Relaxed structures: amorphous In53Sn34Ga13 oxide

A learned potential made each cell by melting and quenching, and DFT then relaxed it at 0 K.

A cell of the glass, with its volume free (Ga4In20O62Sn13), relaxed in r2SCAN+rVV10:
99
Lattice="10.9521 0 0 0 10.9521 0 0 0 10.9521" pbc="T T T"
O 8.76 1.226 0.121
Sn 2.895 2.889 0.145
In 4.028 6.528 0.112
Sn 7.061 5.398 0.22
O 0.023 8.669 0.242
O 4.882 8.406 0.321
In 6.923 8.757 0.26
Sn 9.765 10.391 0.471
O 7.407 3.536 0.713
O 0.153 5.416 0.74
O 8.019 6.99 0.963
Sn 1.005 7.262 1.231
O 1.453 2.444 1.478
Ga 4.037 9.58 1.546
Ga 7.987 2.051 1.586
O 5.493 5.968 1.623
O 4.158 3.287 1.658
O 8.078 9.861 1.657
O 2.687 6.34 1.788
In 1.844 0.453 2.121
In 10.739 3.877 2.131
O 2.271 9.034 2.195
O 10.801 10.775 2.152
O 3.902 0.373 2.27
O 6.687 1.147 2.456
O 9.436 2.4 2.632
In 3.059 4.594 2.834
O 5.511 8.941 2.765
In 8.844 6.967 2.909
O 10.903 7.421 2.949
In 4.953 1.958 3.295
Sn 7.052 10.297 3.36
Sn 5.431 6.999 3.457
O 1.134 4.282 3.633
O 9.439 5.062 3.785
O 7.132 6.099 3.821
In 10.233 0.844 3.918
In 1.362 8.645 4.034
O 8.02 8.553 4.011
O 1.431 0.919 4.145
O 3.942 5.891 4.195
O 3.38 2.932 4.329
O 5.893 3.649 4.417
O 8.495 0.05 4.673
O 5.645 0.137 4.654
Sn 7.665 4.512 4.937
O 10.487 2.56 5.133
O 10.943 9.806 5.143
Sn 1.568 2.676 5.188
In 0.152 5.473 5.218
O 1.44 7.086 5.386
O 5.247 7.829 5.368
O 2.993 9.44 5.435
Sn 8.961 9.234 5.638
In 4.186 4.447 5.684
O 7.872 2.725 5.888
Sn 5.023 9.763 6.02
O 1.784 4.385 6.217
O 9.612 7.325 6.174
O 9.559 4.706 6.511
In 1.575 10.487 6.525
O 7.074 9.412 6.619
Ga 9.539 2.8 6.665
O 7.054 5.482 6.681
In 2.971 7.48 6.687
O 1.253 1.514 6.822
In 6.275 1.943 7.005
O 4.443 3.014 7.064
O 4.944 0.338 7.342
O 4.153 5.858 7.349
In 5.901 7.123 7.443
Ga 10.639 7.977 7.601
O 9.663 9.616 7.555
O 4.426 8.668 7.742
O 1.385 8.595 7.762
O 7.896 0.956 8.041
Sn 8.663 5.857 7.956
O 9.984 2.647 8.402
Sn 7.775 9.988 8.445
O 7.636 7.543 8.506
O 2.386 10.873 8.492
O 10.592 6.395 8.571
O 6.501 3.142 8.731
In 0.769 1.555 8.83
In 4.717 4.126 8.792
Sn 4.28 0.005 9.248
In 8.24 2.599 9.583
O 8.456 4.874 9.685
In 1.014 5.287 9.723
O 6.117 10.213 9.692
O 4.075 1.953 9.829
O 1.282 3.231 9.849
O 5.669 5.855 9.787
In 1.567 9.343 9.833
O 0.245 0.07 10.132
O 8.625 9.372 10.115
O 3.234 4.724 10.212
O 2.04 7.202 10.281
O 3.163 10.309 10.885

A cell of the glass, with its volume free (Ga5In19O60Sn12), relaxed in r2SCAN+rVV10:
96
Lattice="10.7575 0 0 0 10.7575 0 0 0 10.7575" pbc="T T T"
O 2.346 0.305 0.028
Ga 5.644 10.103 0.078
O 2.533 3.045 0.199
In 8.183 8.247 0.262
Sn 6.213 2.504 0.354
O 10.466 4.513 0.524
O 10.743 1.465 0.66
Sn 2.933 7.301 0.725
In 0.555 10.072 0.781
Ga 3.463 1.525 0.949
O 5.102 0.669 1.32
O 6.998 6.766 1.339
O 6.824 9.452 1.386
O 7.712 1.627 1.476
In 0.954 3.204 1.669
In 9.322 5.837 1.682
O 7.88 4.326 1.817
O 9.598 7.893 1.845
O 4.007 8.712 1.776
Sn 5.968 5.084 1.881
O 3.986 5.844 1.863
O 5.237 3.174 2.099
O 2.535 1.802 2.56
O 1.782 7.32 2.568
In 5.837 7.963 2.701
O 0.76 10.066 2.805
In 6.667 0.275 2.896
Ga 8.264 2.966 2.983
O 1.695 4.461 3.157
O 10.193 2.937 3.253
In 2.616 9.153 3.435
Sn 3.002 5.925 3.686
O 5.922 6.096 3.693
In 10.462 8.007 3.731
In 10.318 0.761 3.759
O 9.907 5.907 3.775
O 8.258 1.305 3.977
In 3.837 2.298 4.089
O 6.083 9.419 4.071
Ga 0.255 4.567 4.346
O 9.272 9.617 4.349
O 7.142 3.641 4.407
O 5.594 1.247 4.526
O 3.609 7.663 4.655
O 3.157 10.686 4.704
O 3.989 4.432 4.791
O 1.033 8.665 5.284
O 1.692 5.833 5.364
In 5.928 5.025 5.489
Sn 7.137 1.999 5.644
In 4.837 9.82 5.669
O 10.69 0.749 5.837
O 0.607 3.533 5.822
O 3.137 2.204 6.111
Ga 9.36 10.152 6.097
In 1.859 0.209 6.386
Sn 2.201 7.501 6.465
O 7.817 0.349 6.579
In 2.57 4.281 6.614
O 8.449 3.138 6.665
O 5.934 3.072 6.9
O 5.927 8.503 6.901
O 3.122 9.229 7.133
O 3.72 6.428 7.241
O 5.352 0.307 7.328
Sn 10.237 3.191 7.401
O 6.43 5.753 7.418
O 8.903 9.049 7.489
Sn 4.449 2.01 7.847
O 0.874 6.919 7.985
Sn 7.005 9.831 8.005
O 3.816 3.877 8.212
O 2.697 1.015 8.28
In 7.408 4.187 8.32
Sn 5.296 7.217 8.341
O 0.906 10.024 8.251
O 9.453 4.782 8.393
O 1.152 3.87 8.484
O 10.227 1.656 8.658
In 10.416 8.478 8.774
Sn 2.723 9.849 9.119
O 6.905 8.163 9.306
Sn 0.241 5.507 9.522
In 1.304 1.944 9.603
O 4.562 9.346 9.578
O 7.05 0.094 9.748
O 7.664 2.744 9.734
O 4.735 1.871 9.905
O 4.344 6.713 10.036
In 3.697 4.644 10.093
O 9.707 6.979 10.071
In 8.913 1.144 10.296
O 9.583 9.826 10.402
O 1.709 8.572 10.459
O 5.761 4.465 10.62
O 1.961 5.766 10.582

A cell of the glass, with its volume free (Ga5In21O65Sn13), relaxed in r2SCAN+rVV10:
104
Lattice="11.0146 0 0 0 11.0146 0 0 0 11.0146" pbc="T T T"
O 1.251 4.447 0.025
O 9.4 4.283 0.092
O 8.896 0.427 0.156
In 0.015 0.111 0.325
Ga 5.504 1.438 0.329
In 2.167 2.541 0.432
O 6.948 8.673 0.829
In 3.296 10.43 0.753
O 6.421 5.455 1.004
O 6.857 2.452 1.088
O 10.165 9.296 1.289
In 0.754 8.071 1.481
In 4.369 5.008 1.564
In 10.628 5.018 1.571
O 1.635 0.834 1.669
Ga 8.332 1.352 1.668
O 4.453 8.403 1.681
O 4.931 0.342 1.805
O 3.062 3.455 2.07
Sn 7.32 4.279 2.392
O 2.146 9.302 2.394
O 8.821 5.76 2.454
O 0.918 6.327 2.51
In 6.061 9.647 2.566
O 10.183 0.747 2.673
O 7.679 10.914 2.658
O 8.677 2.882 2.761
O 0.258 3.73 3.043
O 5.441 3.87 3.046
O 3.619 6.092 3.242
In 4.214 2.142 3.39
Sn 3.388 8.13 3.535
Sn 1.015 0.626 3.622
O 6.644 7.837 3.621
In 1.827 4.846 3.868
O 9.477 8.474 3.898
Sn 9.129 10.457 3.972
Ga 9.978 2.832 4.108
Sn 8.388 6.813 4.144
O 2.887 0.717 4.18
O 4.676 9.538 4.34
O 7.186 5.069 4.368
O 5.456 1.261 4.776
In 4.947 5.184 4.813
O 0.024 10.292 4.755
O 3.409 3.673 4.906
O 8.837 1.255 5.019
O 0.43 2.022 4.983
O 1.984 8.043 4.954
O 10.107 6.391 5.306
O 7.46 10.007 5.264
O 4.38 7.215 5.49
Sn 6.074 8.464 5.514
In 10.942 8.342 5.574
O 9.485 3.775 5.738
Sn 7.017 0.873 5.938
In 3.897 0.24 5.964
O 1.529 5.209 5.95
O 7.462 7.051 5.989
In 7.578 4.578 6.454
In 10.159 1.842 6.804
O 5.551 4.993 6.76
Sn 10.68 5.159 6.8
Sn 2.887 7.849 6.819
O 6.901 2.65 6.9
In 2.467 3.451 6.865
O 5.589 0.204 7.245
O 3.035 9.791 7.222
O 2.826 1.487 7.29
O 9.505 8.594 7.302
O 0.966 7.828 7.355
O 5.841 8.578 7.493
O 11.006 0.132 7.588
O 8.304 0.606 7.594
O 0.452 3.352 7.572
O 8.752 5.562 7.911
In 7.745 7.598 8.027
Ga 9.42 10.26 8.126
O 3.416 6.774 8.402
In 1.849 0.141 8.534
O 9.178 2.779 8.626
In 4.969 5.168 8.696
O 0.303 5.631 8.743
Ga 5.859 10.108 8.719
Sn 7.349 2.148 8.802
O 3.104 4.178 8.841
In 10.8 7.745 9.071
O 7.641 9.506 9.151
O 6.544 3.905 9.461
O 6.312 6.694 9.492
In 10.77 3.576 9.625
Sn 2.164 5.799 9.732
O 10.242 9.71 9.72
O 6.321 0.791 9.805
O 8.971 7.309 10.148
O 4.723 9.457 10.112
O 0.699 1.766 10.153
In 7.885 5.397 10.259
O 1.782 10.222 10.39
O 1.211 7.35 10.598
O 3.777 1.493 10.736
O 3.955 6.117 10.878
Sn 8.621 9.272 10.948
Sn 5.339 7.748 10.953
